Relaxed point defects in Na2Zn2S3 (C2/c)

Each is one defect in a periodic cell, named by the atoms that it adds and removes. Nearby atoms may have rearranged, and its site needn't be the most stable one. Unless it was free, the lattice is the bulk crystal's, which may come from another functional.

One S vacancy (Na16S23Zn16, charge +2), relaxed in r2SCAN+rVV10:
55
Lattice="4.2925 6.5103 5.9223 -4.2925 6.5103 -5.9223 -5.9385 0 11.8327" pbc="T T T"
S -3.798 5.567 -2.525
Zn -1.978 10.063 -1.461
Zn -3.586 7.549 -1.203
Na -1.437 5.399 -0.841
S -1.438 8.068 -0.451
S -1.806 2.809 -0.33
S -5.26 7.502 0.422
Zn -3.378 3.038 1.413
Na -0.818 0.885 1.498
Na -0.744 10.196 1.489
Zn -5.01 5.528 1.751
Na -2.578 7.636 2.121
S -2.9 4.988 2.549
S -3.308 10.192 2.662
S -0.012 8.045 3.244
S 0.298 2.903 3.258
S -6.766 5.54 3.353
Na -0.47 5.466 3.901
Zn 2.02 7.504 4.185
Na -2.265 2.837 4.44
Zn -4.837 9.914 4.421
Na -2.223 12.123 4.445
Zn 0.38 9.965 4.477
Zn -6.484 7.455 4.727
Na -4.077 5.411 5.003
S 2.249 5.571 5.534
S -4.787 2.848 5.606
S -4.451 8.012 5.658
S -1.131 10.226 6.235
S -8.281 7.39 6.295
S -1.577 4.973 6.367
Na -1.813 7.674 6.638
Zn 0.536 5.521 7.198
Zn -6.323 3.094 7.329
Na -3.621 0.98 7.385
Na -3.649 10.118 7.41
Zn -1.052 3.009 7.502
Zn -8.005 5.47 7.726
Zn -8.254 9.084 7.715
Na -5.513 7.608 8.23
S 0.792 7.496 8.472
S -6.435 10.239 8.452
S -5.929 4.957 8.658
Na -3.151 5.35 8.695
S -2.625 2.797 9.277
S -3.022 8.029 9.29
Zn -0.919 7.544 10.085
Na -5.213 2.756 10.294
Zn -2.547 10.003 10.407
Na -5.233 12.079 10.414
S -0.655 5.535 11.365
S -4.1 10.226 12.167
Na -4.781 7.68 12.502
Zn -1.918 5.62 13.183
S -2.205 7.503 14.356

One S vacancy (Na16S23Zn16, charge -2), relaxed in r2SCAN+rVV10:
55
Lattice="4.2925 6.5103 5.9223 -4.2925 6.5103 -5.9223 -5.9385 0 11.8327" pbc="T T T"
S -3.848 5.374 -2.64
Zn -1.657 10.061 -1.883
Zn -3.889 8.271 -1.846
Na -1.447 5.479 -0.956
S -1.589 8.145 -0.589
S -1.835 2.804 -0.367
S -5.305 7.403 0.573
Zn -3.35 3.006 1.401
Na -0.78 10.127 1.369
Na -0.811 0.842 1.513
Zn -4.992 5.501 1.841
Na -2.634 7.553 1.904
S -2.87 4.891 2.641
S -3.293 10.142 2.649
S -0.08 7.855 3.323
S -6.627 5.54 3.546
Na -0.196 5.09 3.688
Zn 2.065 7.449 4.143
Zn 0.37 9.869 4.375
Zn -4.833 9.973 4.413
Na -2.084 12.202 4.435
Na -2.292 2.709 4.473
Zn -6.542 7.549 4.86
Na -4.098 5.373 5.166
S 2.331 5.517 5.476
S -4.793 2.764 5.618
S -4.432 8.059 5.656
S -1.48 4.869 6.238
S -1.082 10.188 6.236
S -8.258 7.571 6.495
Na -1.793 7.57 6.601
Zn 0.607 5.42 7.087
Na -3.515 10.171 7.337
Zn -6.351 3.04 7.379
Na -3.686 0.834 7.49
Zn -1.104 2.948 7.503
Zn -8.055 5.502 7.661
Na -5.752 7.819 8.254
S 0.754 7.423 8.383
S -5.921 5.026 8.501
S -5.692 10.501 8.685
S -2.956 8.025 9.178
S -2.646 2.832 9.294
Na -3.377 5.415 9.672
Zn -0.904 7.469 10.071
Zn -2.599 9.936 10.418
Na -5.201 2.912 10.455
Na -5.075 12.289 10.524
S -0.63 5.545 11.391
S -4.445 4.988 12.217
S -4.097 10.14 12.178
Na -4.978 7.594 12.532
Zn -2.333 5.416 13.095
Zn -4.394 3.213 13.804
S -2.135 7.51 14.396

One S vacancy (Na16S23Zn16, charge -1, atomic moments summing to 0.5 μB), relaxed in r2SCAN+rVV10:
55
Lattice="4.2925 6.5103 5.9223 -4.2925 6.5103 -5.9223 -5.9385 0 11.8327" pbc="T T T"
S -3.808 5.517 -2.568
Zn -3.658 8.017 -1.71
Zn -1.718 10 -1.739
Na -1.302 5.436 -0.803
S -1.548 8.091 -0.464
S -1.841 2.792 -0.348
S -5.254 7.476 0.435
Zn -3.386 3.009 1.399
Na -0.753 10.155 1.422
Na -0.812 0.81 1.469
Zn -4.998 5.537 1.749
Na -2.63 7.6 2.043
S -2.882 4.922 2.585
S -3.311 10.192 2.63
S -0.058 7.975 3.303
S -6.666 5.56 3.447
Na -0.177 5.196 3.53
Zn 2.06 7.482 4.126
Na -2.238 2.747 4.427
Zn -4.857 9.99 4.38
Zn 0.388 9.954 4.424
Na -2.177 12.156 4.428
Zn -6.538 7.556 4.789
Na -4.064 5.392 5.098
S 2.315 5.513 5.44
S -4.784 2.8 5.587
S -4.426 8.061 5.589
S -1.445 4.895 6.128
S -1.123 10.201 6.23
S -8.243 7.547 6.47
Na -1.829 7.569 6.641
Zn 0.596 5.455 7.054
Na -3.685 0.88 7.414
Zn -6.317 3.049 7.371
Zn -1.108 3.009 7.443
Na -3.596 10.184 7.363
Zn -8.017 5.508 7.695
Na -5.652 7.717 8.139
S 0.767 7.436 8.401
S -5.911 4.996 8.566
S -5.892 10.359 8.651
S -2.654 2.852 9.234
S -2.986 8.027 9.212
Na -3.41 5.416 9.848
Zn -0.914 7.48 10.074
Zn -2.574 9.969 10.408
Na -5.1 12.216 10.439
Na -5.199 2.873 10.469
S -0.717 5.54 11.407
S -4.081 10.185 12.182
S -4.573 4.909 12.427
Na -4.875 7.611 12.568
Zn -2.403 5.411 13.119
Zn -4.404 2.993 13.857
S -2.142 7.494 14.372

One S vacancy (Na16S23Zn16, charge -3, atomic moments summing to 0.4 μB), relaxed in r2SCAN+rVV10:
55
Lattice="4.2925 6.5103 5.9223 -4.2925 6.5103 -5.9223 -5.9385 0 11.8327" pbc="T T T"
S -3.869 5.352 -2.684
Zn -1.762 10.1 -1.945
Zn -3.927 8.625 -1.836
Na -1.477 5.494 -0.996
S -1.487 8.139 -0.63
S -1.856 2.837 -0.4
S -5.321 7.375 0.579
Na -0.773 10.12 1.312
Zn -3.328 3.008 1.392
Na -0.769 0.878 1.541
Zn -4.997 5.479 1.828
Na -2.637 7.549 1.807
Zn 1.259 3.178 1.948
S -2.876 4.898 2.641
S -3.284 10.135 2.631
S -0.07 7.837 3.291
S -6.615 5.497 3.533
Na -0.227 5.107 3.75
Zn 2.07 7.452 4.148
Zn 0.358 9.86 4.339
Zn -4.816 9.96 4.404
Na -2.06 12.227 4.435
Na -2.325 2.731 4.494
Zn -6.499 7.503 4.852
Na -4.098 5.374 5.162
S 2.373 5.579 5.533
S -4.789 2.757 5.637
S -4.394 8.057 5.657
S -1.079 10.166 6.22
S -1.521 4.909 6.317
S -8.178 7.501 6.454
Na -1.792 7.578 6.648
Zn 0.617 5.429 7.082
Na -3.523 10.169 7.349
Zn -6.335 3.02 7.415
Na -3.676 0.814 7.5
Zn -1.093 2.935 7.483
Zn -8.039 5.483 7.65
Na -5.826 7.828 8.282
S 0.758 7.432 8.395
S -5.903 5.006 8.517
S -5.708 10.492 8.712
S -2.953 8.006 9.186
S -2.623 2.813 9.297
Na -3.37 5.398 9.676
Zn -0.897 7.462 10.082
Zn -2.598 9.916 10.424
Na -5.167 2.89 10.53
Na -5.063 12.258 10.552
S -0.612 5.531 11.392
S -4.415 5.009 12.213
S -4.068 10.098 12.193
Na -4.98 7.582 12.488
Zn -2.335 5.387 13.11
S -2.094 7.499 14.432

One Zn vacancy (Na16S24Zn15, charge -1, atomic moments summing to 0.6 μB), relaxed in r2SCAN+rVV10:
55
Lattice="4.2925 6.5103 5.9223 -4.2925 6.5103 -5.9223 -5.9385 0 11.8327" pbc="T T T"
S -3.789 5.538 -2.548
Zn -1.917 9.948 -1.808
Zn -3.598 7.555 -1.228
Na -1.154 5.411 -0.789
S -1.842 2.827 -0.35
S -1.49 8.074 -0.395
S -5.281 7.471 0.446
Na -0.619 0.974 1.434
Zn -3.359 3.03 1.42
Na -0.77 10.21 1.395
Zn -5.016 5.504 1.768
Na -2.609 7.636 2.176
S -2.923 4.97 2.6
S -3.322 10.215 2.62
S 0.322 2.825 3.255
S -0.045 8.051 3.311
S -6.694 5.511 3.392
Na -0.325 5.372 3.688
Zn 2.069 7.494 4.152
Na -2.189 2.847 4.44
Zn -4.874 9.975 4.381
Na -2.233 12.117 4.421
Zn 0.395 9.993 4.471
Zn -6.541 7.468 4.769
Na -4.091 5.38 5.15
S 2.278 5.521 5.442
S -4.777 2.79 5.601
S -4.413 8.046 5.553
S -1.138 10.204 6.241
S -1.518 4.974 6.265
S -8.211 7.416 6.341
Na -1.86 7.62 6.672
Zn 0.597 5.516 7.065
Na -3.743 0.871 7.443
Zn -6.306 3.032 7.4
Na -3.687 10.18 7.397
Zn -1.104 3.046 7.462
Zn -7.985 5.521 7.64
Na -5.804 7.736 8.018
S 0.82 7.47 8.441
S -5.892 4.992 8.558
S -6.095 10.342 8.643
S -2.638 2.796 9.224
S -3.004 8.034 9.21
Na -3.36 5.39 9.673
Zn -0.913 7.497 10.064
Zn -2.565 9.957 10.425
Na -5.125 12.158 10.428
Na -5.102 2.833 10.61
S -0.72 5.533 11.407
S -4.073 10.144 12.2
S -4.538 5.033 12.283
Na -4.858 7.659 12.641
Zn -2.459 5.422 13.083
S -2.142 7.48 14.388

One interstitial S atom (Na16S25Zn16, charge -2), relaxed in r2SCAN+rVV10:
57
Lattice="4.2925 6.5103 5.9223 -4.2925 6.5103 -5.9223 -5.9385 0 11.8327" pbc="T T T"
S -3.72 5.566 -2.564
Zn -1.677 10.115 -1.697
Zn -2.988 7.514 -1.258
Na -1.074 5.407 -0.987
S -1.832 2.832 -0.257
S -5.836 7.491 0.406
S -2.589 6.769 0.831
Na -1.147 9.426 1.238
Zn -4.575 5.763 1.386
Zn -3.42 3.065 1.532
Na -0.681 0.874 1.556
Na -0.726 5.228 2.406
S -3.392 10.104 2.651
S -3.351 4.649 3.158
S 0.481 2.843 3.399
S -6.879 5.54 3.426
Na -2.834 7.478 3.408
S -0.045 7.929 3.419
Zn 1.999 7.405 4.323
Zn -4.962 9.995 4.394
Zn 0.44 9.994 4.413
Na -2.202 12.147 4.381
Na -2.123 2.833 4.555
Zn -6.547 7.437 4.682
S 2.418 5.471 5.601
S -4.442 8.042 5.58
S -4.908 2.707 5.657
Na -4.258 5.274 5.745
S -1.057 10.283 6.182
S -1.547 4.98 6.374
S -8.235 7.518 6.363
Na -1.699 7.659 6.665
Zn 0.571 5.41 7.108
Zn -6.456 2.995 7.347
Na -3.568 10.308 7.356
Na -3.895 0.854 7.529
Zn -1.218 2.936 7.451
Zn -8.009 5.52 7.641
Na -5.547 7.742 8.12
S -6.196 10.42 8.295
S -5.84 4.984 8.367
S 0.857 7.407 8.385
S -2.924 8.116 9.109
S -2.717 2.841 9.308
Na -3.343 5.471 9.622
Zn -0.858 7.549 9.978
Na -5.246 2.83 10.368
Zn -2.603 10.015 10.435
Na -5.159 12.094 10.395
S -6.58 8.122 10.567
S -0.744 5.589 11.295
S -4.57 4.988 12.176
S -4.19 10.186 12.217
Na -4.823 7.619 12.653
Zn -2.437 5.666 12.899
Zn -3.994 3.065 13.379
S -2.281 7.493 14.429

One interstitial S atom (Na16S25Zn16, charge -1, atomic moments summing to 0.7 μB), relaxed in r2SCAN+rVV10:
57
Lattice="4.2925 6.5103 5.9223 -4.2925 6.5103 -5.9223 -5.9385 0 11.8327" pbc="T T T"
S -3.77 5.515 -2.603
Zn -1.856 10.104 -1.632
Zn -3.457 7.408 -1.073
Na -1.08 5.382 -1.049
S -0.936 8.138 -0.952
S -1.822 2.839 -0.273
S -5.609 7.521 0.287
S -2.486 6.562 0.87
Na -0.853 9.859 1.368
Na -0.708 0.886 1.523
Zn -3.408 3.072 1.489
Zn -4.839 5.685 1.58
Na -0.59 5.254 2.493
S -3.355 10.115 2.591
S -3.302 4.733 3.08
S -6.796 5.565 3.325
S 0.397 2.797 3.366
Na -2.744 7.561 3.393
S -0.002 7.97 3.355
Zn 2.032 7.444 4.271
Zn -4.918 9.978 4.354
Na -2.248 12.101 4.354
Na -2.195 2.858 4.512
Zn 0.44 9.98 4.452
Zn -6.523 7.455 4.675
S -4.853 2.732 5.602
S 2.393 5.522 5.572
S -4.442 8.05 5.59
Na -4.233 5.316 5.765
S -1.099 10.259 6.197
S -1.523 4.993 6.301
S -8.226 7.498 6.328
Na -1.74 7.65 6.736
Zn 0.574 5.461 7.079
Zn -6.405 2.986 7.313
Na -3.794 0.87 7.412
Zn -1.149 2.994 7.409
Na -3.654 10.226 7.351
Zn -7.998 5.521 7.622
Na -5.62 7.714 8.295
S -5.83 4.981 8.359
S 0.822 7.436 8.399
S -6.247 10.335 8.414
S -2.669 2.809 9.221
S -2.975 8.08 9.171
Na -3.316 5.416 9.627
Zn -0.888 7.508 10.005
Na -5.212 2.82 10.346
Na -5.166 12.111 10.346
Zn -2.536 10.03 10.367
S -0.719 5.548 11.33
S -4.11 10.212 12.135
S -4.534 4.966 12.173
Na -4.801 7.632 12.607
Zn -2.417 5.587 12.952
Zn -4.028 3.03 13.386
S -2.218 7.483 14.396

One interstitial Zn atom (Na16S24Zn17, charge +2), relaxed in r2SCAN+rVV10:
57
Lattice="4.2925 6.5103 5.9223 -4.2925 6.5103 -5.9223 -5.9385 0 11.8327" pbc="T T T"
S -3.761 5.496 -2.599
Zn -1.902 9.971 -1.501
Na -1.242 5.273 -1.202
Zn -3.569 7.403 -1.164
S -1.833 2.753 -0.442
S -1.409 7.865 -0.353
S -5.28 7.507 0.402
Zn -3.265 3.079 1.362
Na -0.742 0.871 1.475
Zn -0.737 6.456 1.478
Na -0.744 10.015 1.477
Zn -4.864 5.616 1.704
S -2.601 5.149 2.369
S -3.311 10.243 2.685
S -0.08 7.863 3.309
S 0.348 2.755 3.394
S -6.561 5.576 3.37
Na -2.903 7.695 3.372
Zn 2.082 7.403 4.117
Na -0.254 5.272 4.162
Zn -4.941 10.052 4.408
Na -2.271 2.924 4.466
Zn 0.417 9.97 4.454
Na -2.241 12.16 4.456
Zn -6.501 7.524 4.715
S -4.791 2.789 5.587
S 2.274 5.496 5.552
S -4.415 8.114 5.607
Na -4.326 5.398 5.781
S -8.256 7.564 6.312
S -1.047 10.26 6.254
S -1.598 5.037 6.469
Na -1.769 7.73 6.739
Zn 0.569 5.568 7.219
Zn -6.401 3.014 7.304
Na -3.71 0.897 7.389
Na -3.712 10.278 7.391
Zn -1.023 3.015 7.484
Zn -7.994 5.569 7.57
Na -5.657 7.729 8.043
S -5.828 5.036 8.325
S 0.834 7.564 8.474
S -6.377 10.263 8.529
Na -3.102 5.403 9.028
S -2.634 2.79 9.199
S -3.009 8.118 9.178
Zn -0.923 7.527 10.066
Na -5.153 2.921 10.322
Na -5.184 12.162 10.331
Zn -2.483 10.055 10.378
S -0.864 5.577 11.411
Na -4.532 7.703 11.409
S -4.112 10.244 12.103
S -4.82 5.152 12.414
Zn -2.557 5.621 13.079
Zn -4.157 3.079 13.425
S -2.143 7.508 14.385

One interstitial Zn atom (Na16S24Zn17, charge +1, atomic moments summing to 0.6 μB), relaxed in r2SCAN+rVV10:
57
Lattice="4.2925 6.5103 5.9223 -4.2925 6.5103 -5.9223 -5.9385 0 11.8327" pbc="T T T"
S -3.761 5.535 -2.577
Zn -1.885 9.993 -1.533
Na -1.203 5.333 -1.194
Zn -3.559 7.479 -1.196
S -1.829 2.827 -0.367
S -1.425 7.958 -0.371
S -5.273 7.496 0.404
Zn -3.326 3.117 1.424
Na -0.742 0.915 1.474
Zn -0.745 6.333 1.477
Na -0.742 10.019 1.475
Zn -4.98 5.587 1.769
S -2.899 5.046 2.672
S -3.293 10.233 2.661
S 0.342 2.826 3.32
Na -2.845 7.695 3.293
S -0.062 7.958 3.324
S -6.718 5.573 3.382
Na -0.283 5.332 4.146
Zn 2.072 7.479 4.15
Zn -4.903 10.039 4.393
Na -2.228 12.152 4.448
Na -2.26 2.889 4.482
Zn 0.398 9.992 4.486
Zn -6.509 7.508 4.725
S 2.274 5.534 5.531
S -4.816 2.78 5.583
Na -4.221 5.37 5.571
S -4.396 8.083 5.57
S -8.246 7.548 6.325
S -1.106 10.261 6.26
S -1.585 5.032 6.481
Na -1.776 7.713 6.773
Zn 0.585 5.564 7.201
Zn -6.408 3.006 7.311
Na -3.711 0.905 7.392
Na -3.712 10.253 7.391
Zn -1.016 3.006 7.475
Zn -8.011 5.564 7.586
Na -5.649 7.715 8.015
S -5.839 5.032 8.305
S 0.821 7.549 8.463
S -6.318 10.263 8.526
S -2.608 2.781 9.202
Na -3.204 5.373 9.224
S -3.03 8.085 9.217
Zn -0.916 7.507 10.061
Na -5.164 2.889 10.306
Na -5.197 12.155 10.339
Zn -2.521 10.041 10.393
S -0.707 5.573 11.404
Na -4.581 7.697 11.496
S -4.526 5.046 12.113
S -4.131 10.234 12.125
Zn -2.445 5.588 13.017
Zn -4.098 3.117 13.363
S -2.152 7.497 14.383

S in place of one Na atom (Na15S25Zn16, charge +1), loosely relaxed in r2SCAN+rVV10:
56
Lattice="4.2925 6.5103 5.9223 -4.2925 6.5103 -5.9223 -5.9385 0 11.8327" pbc="T T T"
S -3.703 5.457 -2.418
Zn -1.435 9.955 -1.404
Zn -3.637 7.448 -1.19
Na -1.252 5.3 -0.523
S -1.631 8.058 -0.264
S -1.65 2.466 0.053
S -5.367 7.512 0.357
Zn -3.571 2.979 1.441
S -0.743 1.225 1.467
Na -0.744 10.357 1.476
Zn -5.025 5.574 1.664
S -2.905 4.977 2.403
Na -2.613 7.697 2.518
S -3.301 10.294 2.588
S 0.155 2.461 2.892
S 0.143 8.06 3.208
S -6.701 5.551 3.322
Na -0.246 5.308 3.465
Zn 2.147 7.448 4.139
Na -2.335 2.792 4.339
Na -2.33 12.29 4.319
Zn -4.826 10.046 4.353
Zn -0.049 9.955 4.355
Zn -6.325 7.515 4.614
Na -4.023 5.37 4.978
S 2.22 5.455 5.363
S -4.212 8.052 5.39
S -4.857 2.859 5.601
S -1.459 4.926 6.037
S -1.236 10.172 6.241
S -7.884 7.471 6.33
Na -1.939 7.515 6.882
Zn 0.54 5.553 7.044
Na -3.714 0.943 7.393
Zn -6.345 3.094 7.403
Zn -1.086 3.097 7.379
Na -3.715 10.187 7.39
Zn -7.964 5.552 7.732
Na -5.487 7.514 7.898
S 0.46 7.47 8.453
S -6.195 10.171 8.544
S -5.966 4.925 8.744
S -2.572 2.859 9.181
S -3.212 8.052 9.388
Na -3.402 5.372 9.81
Zn -1.1 7.515 10.168
Na -5.092 2.794 10.448
Zn -2.601 10.046 10.426
Na -5.092 12.293 10.466
S -0.725 5.55 11.459
S -4.128 10.291 12.19
Na -4.818 7.695 12.256
S -4.527 4.977 12.38
Zn -2.404 5.571 13.116
Zn -3.863 2.977 13.349
S -2.062 7.508 14.426

S in place of one Na atom (Na15S25Zn16, charge +3), loosely relaxed in r2SCAN+rVV10:
56
Lattice="4.2925 6.5103 5.9223 -4.2925 6.5103 -5.9223 -5.9385 0 11.8327" pbc="T T T"
S -3.713 5.657 -2.45
Zn -1.89 10.118 -1.641
Zn -3.828 7.559 -1.204
Na -1.211 5.406 -0.539
S -1.935 2.795 -0.425
S -1.485 8.371 -0.047
S -5.289 7.477 0.513
Zn -3.44 2.945 1.404
Na -0.704 0.83 1.477
S -1.167 9.6 1.59
Zn -5.017 5.403 1.716
S -3.028 10.223 2.392
S -2.877 4.936 2.457
Na -3.22 7.565 2.924
S -0.334 8.385 3.006
S 0.415 2.811 3.293
Na -0.261 5.427 3.286
S -6.683 5.492 3.369
Zn 2.504 7.508 4.18
Na -2.22 2.879 4.321
Zn 0.396 10.125 4.491
Na -2.227 12.123 4.466
Zn -6.494 7.402 4.686
Zn -5.134 9.944 4.679
Na -4.048 5.302 5.131
S 2.298 5.62 5.367
S -4.345 7.989 5.474
S -4.717 2.779 5.615
S -1.416 4.989 6.139
S -1.18 10.123 6.203
S -8.197 7.474 6.292
Zn 0.615 5.637 6.946
Na -1.905 7.561 6.913
Zn -1.284 3.083 7.324
Zn -6.284 3.151 7.346
Na -3.699 0.839 7.42
Na -3.645 10.168 7.485
Zn -7.972 5.561 7.72
Na -5.499 7.569 7.96
S 0.792 7.423 8.457
S -6.225 10.139 8.535
S -5.92 5.011 8.651
S -2.566 2.833 9.213
S -3.059 8.032 9.38
Na -3.384 5.381 9.694
Zn -0.925 7.504 10.108
Na -5.181 2.908 10.385
Na -5.101 12.034 10.364
Zn -2.512 10.001 10.499
S -0.626 5.507 11.422
Na -4.465 7.693 12.024
S -4.066 10.278 12.227
S -4.519 4.996 12.304
Zn -2.382 5.476 13.063
Zn -3.977 2.986 13.325
S -2.083 7.503 14.255

S in place of one Na atom (Na15S25Zn16, charge -1), relaxed in r2SCAN+rVV10:
56
Lattice="4.2925 6.5103 5.9223 -4.2925 6.5103 -5.9223 -5.9385 0 11.8327" pbc="T T T"
S -3.909 5.517 -2.621
Zn -1.953 9.966 -1.473
Zn -3.531 7.445 -1.334
S -1.983 2.721 -0.47
S -1.487 7.923 -0.413
S -5.277 7.489 0.36
Na -0.808 5.105 1.029
Zn -3.505 3.007 1.373
Na -0.786 0.913 1.488
Na -0.742 9.946 1.511
Zn -5.125 5.542 1.738
Na -2.847 7.611 2.017
S -3.049 4.946 2.567
S -3.4 10.203 2.61
S 0.515 6.957 2.701
S 0.35 2.874 3.245
S -6.766 5.511 3.436
S -0.81 8.183 3.736
Zn 2.242 7.226 4.154
Na -2.102 3.077 4.408
Zn -4.891 9.948 4.398
Na -2.268 12.131 4.367
Zn 0.336 10.053 4.505
Zn -6.575 7.46 4.794
Na -4.107 5.416 5.11
S -4.756 2.794 5.566
S 2.41 5.437 5.672
S -4.508 8.044 5.659
S -1.265 10.268 6.262
S -1.653 4.985 6.419
S -8.269 7.428 6.406
Na -1.855 7.645 6.507
Zn 0.505 5.507 7.072
Na -3.649 0.868 7.357
Zn -6.284 2.974 7.368
Zn -1.144 3.006 7.466
Na -3.758 10.141 7.454
Zn -8.013 5.45 7.744
Na -5.674 7.586 8.179
S 0.763 7.479 8.415
S -5.919 4.932 8.518
S -6.27 10.197 8.63
Na -3.228 5.306 9.123
S -2.652 2.708 9.232
S -3.017 8.01 9.274
Zn -0.896 7.463 10.089
Na -5.271 2.922 10.355
Zn -2.534 9.955 10.457
Na -5.15 12.049 10.453
S -0.584 5.515 11.42
Na -4.691 7.53 11.705
S -4.194 4.864 11.963
S -4.084 10.112 12.228
Zn -2.285 5.516 13.074
Zn -3.98 3.039 13.371
S -1.902 7.418 14.43

S in place of one Na atom (Na15S25Zn16, charge -3), loosely relaxed in r2SCAN+rVV10:
56
Lattice="4.2925 6.5103 5.9223 -4.2925 6.5103 -5.9223 -5.9385 0 11.8327" pbc="T T T"
S -3.485 5.371 -2.153
Zn -3.562 7.547 -1.314
Zn -1.67 10.294 -0.995
Na -1.212 5.202 -0.714
S -1.425 7.975 -0.64
S -1.725 2.586 -0.244
S -5.285 7.491 0.434
S -0.876 11.434 0.802
Zn -3.45 3.048 1.18
Na -0.804 0.851 1.557
Zn -5.075 5.488 1.719
Na -2.525 7.73 1.891
Zn 0.087 10.154 2.301
S -2.963 5 2.524
Na -0.275 5.308 2.541
S -3.451 10.132 2.675
S -0.001 8.051 2.877
S 0.107 2.661 3.165
S -6.653 5.519 3.551
Zn 1.828 7.565 4.175
Na -2.015 11.929 4.285
Na -2.124 3.084 4.52
Zn -4.831 9.895 4.5
S 0.983 5.492 4.812
Zn -6.465 7.426 4.976
Na -4.025 5.442 5.101
S -4.62 2.752 5.659
S -4.412 8.041 5.824
S -1.274 10.193 6.326
S -8.088 7.469 6.617
S -1.914 4.971 6.79
Na -1.827 7.646 6.891
Zn 0.448 5.46 7.07
Na -3.664 0.8 7.475
Zn -6.107 2.974 7.516
Zn -1.203 2.958 7.603
Na -3.715 10.16 7.593
Zn -7.883 5.526 7.936
S 0.719 7.449 8.423
Na -5.653 7.658 8.441
S -5.738 4.934 8.693
S -6.282 10.304 8.782
S -2.667 2.627 9.418
Na -3.139 5.285 9.463
S -3.02 8.016 9.49
Zn -0.826 7.439 10.154
Zn -2.364 9.96 10.548
Na -5.151 2.772 10.586
Na -5.061 12.139 10.652
S -0.652 5.485 11.505
Na -4.773 7.688 12.151
S -4.394 4.937 12.267
S -3.78 10.176 12.373
Zn -2.341 5.552 13.188
Zn -4.012 3.053 13.672
S -2.034 7.436 14.554

S in place of one Na atom (Na15S25Zn16, charge +2, atomic moments summing to 0.7 μB), loosely relaxed in r2SCAN+rVV10:
56
Lattice="4.2925 6.5103 5.9223 -4.2925 6.5103 -5.9223 -5.9385 0 11.8327" pbc="T T T"
S -3.716 5.624 -2.453
Zn -1.88 10.093 -1.596
Zn -3.776 7.512 -1.153
Na -1.196 5.349 -0.505
S -1.947 2.756 -0.41
S -1.333 8.192 -0.17
S -5.304 7.517 0.501
Zn -3.456 2.99 1.417
S -0.854 9.339 1.447
Na -0.734 0.8 1.5
Zn -5.028 5.471 1.693
S -2.887 4.989 2.441
S -3.416 10.315 2.61
Na -3.08 7.675 2.907
S -0.175 8.236 3.011
S 0.432 2.774 3.336
S -6.707 5.529 3.344
Na -0.294 5.383 3.412
Zn 2.427 7.443 4.192
Na -2.228 2.89 4.381
Zn -4.949 10.021 4.383
Na -2.27 12.116 4.434
Zn 0.382 10.087 4.478
Zn -6.509 7.496 4.661
Na -4.078 5.365 5.092
S 2.27 5.569 5.449
S -4.379 8.039 5.454
S -4.75 2.827 5.606
S -1.484 5.029 6.102
S -1.189 10.145 6.19
S -8.209 7.469 6.311
Na -1.936 7.586 6.87
Zn 0.541 5.588 7.059
Na -3.704 0.899 7.396
Zn -6.268 3.15 7.371
Zn -1.17 3.159 7.417
Na -3.702 10.197 7.394
Zn -7.971 5.568 7.729
Na -5.489 7.574 7.94
S 0.773 7.483 8.47
S -6.231 10.138 8.566
S -5.931 5.017 8.677
S -2.671 2.833 9.191
S -3.056 8.044 9.352
Na -3.36 5.373 9.715
Zn -0.925 7.506 10.128
Na -5.194 2.886 10.402
Zn -2.493 10.027 10.437
Na -5.109 12.068 10.356
S -0.702 5.533 11.439
Na -4.358 7.669 11.964
S -4.025 10.29 12.2
S -4.539 4.981 12.336
Zn -2.391 5.457 13.075
Zn -3.983 2.975 13.351
S -2.106 7.494 14.287

S in place of one Na atom (Na15S25Zn16, charge -2, atomic moments summing to 0.7 μB), loosely relaxed in r2SCAN+rVV10:
56
Lattice="4.2925 6.5103 5.9223 -4.2925 6.5103 -5.9223 -5.9385 0 11.8327" pbc="T T T"
S -3.609 5.417 -2.286
Zn -3.589 7.545 -1.252
Zn -1.586 10.095 -1.152
Na -1.328 5.158 -0.714
S -1.423 7.87 -0.609
S -1.67 2.567 -0.171
S -5.28 7.481 0.456
S -0.789 11.404 0.568
Zn -3.43 3.048 1.199
Na -0.752 0.796 1.65
Zn -5.053 5.462 1.743
Na -2.543 7.695 1.929
Zn -0.024 10.136 2.31
S -2.923 4.991 2.531
Na -0.192 5.324 2.7
S -3.395 10.165 2.66
S -0.018 8.034 2.948
S 0.18 2.714 3.243
S -6.651 5.527 3.544
Zn 1.883 7.661 4.168
Na -2.103 11.973 4.425
Na -2.184 2.997 4.467
Zn -4.81 9.919 4.488
Zn -6.454 7.452 4.952
Na -4.032 5.44 5.066
S 1.26 5.542 5.054
S -4.673 2.781 5.681
S -4.393 8.049 5.783
S -1.237 10.179 6.328
S -8.107 7.471 6.57
S -1.896 4.965 6.719
Na -1.858 7.652 6.905
Zn 0.332 5.505 7.197
Na -3.67 0.833 7.484
Zn -6.157 2.994 7.519
Zn -1.172 2.967 7.584
Na -3.685 10.164 7.571
Zn -7.893 5.55 7.904
Na -5.621 7.636 8.38
S 0.733 7.466 8.477
S -5.796 4.935 8.714
S -6.261 10.264 8.707
S -2.636 2.663 9.397
Na -3.175 5.298 9.448
S -3.036 8.019 9.499
Zn -0.853 7.461 10.181
Na -5.011 12.186 10.485
Na -5.142 2.794 10.56
Zn -2.416 9.975 10.554
S -0.645 5.499 11.513
Na -4.78 7.661 12.169
S -4.426 4.94 12.277
S -3.862 10.182 12.385
Zn -2.368 5.553 13.152
Zn -4.026 3.036 13.602
S -2.07 7.443 14.527
